Relaxed structures from a DFT study of the aqueous cleavage of the Si-Ge bond of SiH(OH)2-GeH3 (a cluster model of SiGe) by water; 3 further explicit waters

They can include metastable forms and fragments. Learned potentials proposed many of the starting structures.

The reactants' complex (1 Ge, 14 H, 6 O and 1 Si atoms, singlet), relaxed in B3LYP-D4 in a continuum of water:
22
pbc="F F F"
O -1.861 1.115 -0.449
Si -1.46 -0.225 -1.319
O -0.931 -1.462 -0.348
Ge 0.25 0.297 -2.913
O 1.697 -1.395 0.182
O 0.274 2.343 0.638
O 1.01 0.261 2.268
O -1.382 -1.039 2.392
H -1.105 1.623 -0.043
H -2.726 -0.686 -1.93
H 0.955 2.413 -0.049
H 1.513 0.829 -2.198
H -0.215 1.384 -3.906
H 0.669 -0.942 -3.734
H 1.623 -0.782 0.952
H 0.054 -1.508 -0.189
H 2.137 -0.878 -0.51
H 0.61 1.65 1.259
H 0.157 -0.206 2.464
H 1.462 0.376 3.118
H -1.348 -1.289 1.441
H -1.383 -1.88 2.875

The products' complex (1 Ge, 14 H, 6 O and 1 Si atoms, singlet), relaxed in B3LYP-D4 in a continuum of water:
22
pbc="F F F"
O -0.499 0.541 1.546
Si 1.076 0.118 1.612
O 1.866 0.28 0.191
Ge -0.059 3.175 -1.332
O 0.465 -0.58 -1.95
O -0.931 -3.126 1.074
O -1.75 -0.966 -0.346
O 1.09 -1.471 2.109
H -1.071 0.081 0.88
H 1.749 0.976 2.596
H -0.52 -3.825 0.542
H 0.57 3.433 0.047
H -1.249 2.212 -1.189
H -0.55 4.509 -1.927
H 0.991 2.558 -2.272
H 1.411 -0.039 -0.637
H 0.342 0.182 -2.538
H -1.591 -1.842 0.093
H -2.691 -0.936 -0.576
H -0.412 -0.711 -1.518
H 1.941 -1.937 2.124
H -0.179 -2.633 1.472

An intermediate (1 Ge, 14 H, 6 O and 1 Si atoms, singlet), relaxed in B3LYP-D4 in a continuum of water:
22
pbc="F F F"
O -1.269 2.341 0.562
Si -1.541 1.862 -0.969
O -2.508 0.553 -1.133
Ge -0.868 -2.088 1.061
O 0.453 0.779 2.015
O -0.035 1.547 -1.615
O 1.955 0.789 -0.069
O 2.429 -1.669 -0.553
H -0.68 1.822 1.163
H -2.215 2.955 -1.679
H -2.239 -0.309 -0.746
H -1.87 -1.847 -0.176
H -1.646 -3.381 1.578
H 0.165 -2.935 0.159
H 1.251 1.097 -0.723
H 0.744 0.896 2.934
H 2.164 -0.201 -0.292
H 0.017 1.143 -2.497
H 1.48 0.793 0.838
H 1.612 -2.159 -0.313
H 0.033 -0.134 1.95
H 2.57 -1.855 -1.496

An intermediate (1 Ge, 14 H, 6 O and 1 Si atoms, singlet), relaxed in B3LYP-D4 in a continuum of water:
22
pbc="F F F"
O -0.931 -1.183 1.567
Si 0.053 -1.373 0.102
O -1.19 -0.642 -0.846
Ge 1.625 -1.553 -1.896
O -1.821 1.225 2.24
O -1.422 1.872 -0.175
O 1.126 2.198 -0.252
O 1.235 -0.354 0.789
H -1.656 -1.821 1.627
H 0.052 -2.862 0.229
H -1.44 0.913 -0.518
H 2.931 -2.351 -1.556
H 1.096 -2.337 -3.15
H 2.206 -0.253 -2.557
H -1.21 1.627 2.877
H -1.02 -0.652 -1.8
H -1.48 0.293 2.082
H -1.608 1.753 0.842
H -0.43 2.132 -0.252
H 1.493 2.236 -1.149
H 1.069 -0.152 1.725
H 1.321 1.283 0.072

An intermediate (1 Ge, 14 H, 6 O and 1 Si atoms, singlet), relaxed in B3LYP-D4 in a continuum of water:
22
pbc="F F F"
O 1.763 1.635 -1.029
Si 0.854 0.231 -1.207
O 1.496 -1.27 -0.748
Ge -1.541 0.418 -1.312
O 0.683 0.464 0.827
O -0.949 -1.23 2.117
O -0.193 2.934 1.491
O 0.179 -3.232 0.664
H 2.145 1.93 -1.868
H 1.123 0.049 -2.694
H 1.85 -1.752 -1.511
H -2.253 -0.86 -0.8
H -2.037 0.635 -2.765
H -2.117 1.587 -0.472
H 0.4 1.383 1.08
H 0.063 -0.155 1.307
H -1.855 -1.1 1.795
H -0.633 -2.053 1.665
H 0.435 3.632 1.246
H -0.951 3.07 0.899
H 0.834 -3.752 1.154
H 0.703 -2.563 0.161

An intermediate (1 Ge, 14 H, 6 O and 1 Si atoms, singlet), relaxed in B3LYP-D4 in a continuum of water:
22
pbc="F F F"
O -1.668 -1.058 -0.902
Si -2.064 -0.143 0.386
O -2.207 1.443 0.092
Ge 1.642 -0.525 -1.45
O -0.449 2.264 -1.735
O 0.99 1.429 1.606
O 0.575 -2.376 1.612
O -0.794 -0.292 1.521
H -0.768 -0.897 -1.296
H -3.279 -0.673 1.005
H -1.592 1.841 -0.59
H 1.972 -1.869 -0.634
H 2.454 0.416 -0.429
H 2.858 -0.688 -2.464
H 0.082 1.44 -1.842
H -0.854 2.41 -2.605
H 0.667 2.321 1.395
H 1.57 1.177 0.853
H 0.058 -3.192 1.506
H 1.13 -2.313 0.804
H -0.063 0.491 1.582
H -0.26 -1.206 1.586

A reactant or product on its own (4 H, 3 O and 1 Si atoms, singlet), relaxed in B3LYP-D4 in a continuum of water:
8
pbc="F F F"
O 0.189 -1.413 -0.868
Si 0.12 0.157 -0.403
O 1.232 0.567 0.734
O -1.411 0.406 0.147
H -0.138 -2.109 -0.278
H 0.459 0.957 -1.584
H 1.162 0.207 1.633
H -1.613 1.229 0.619
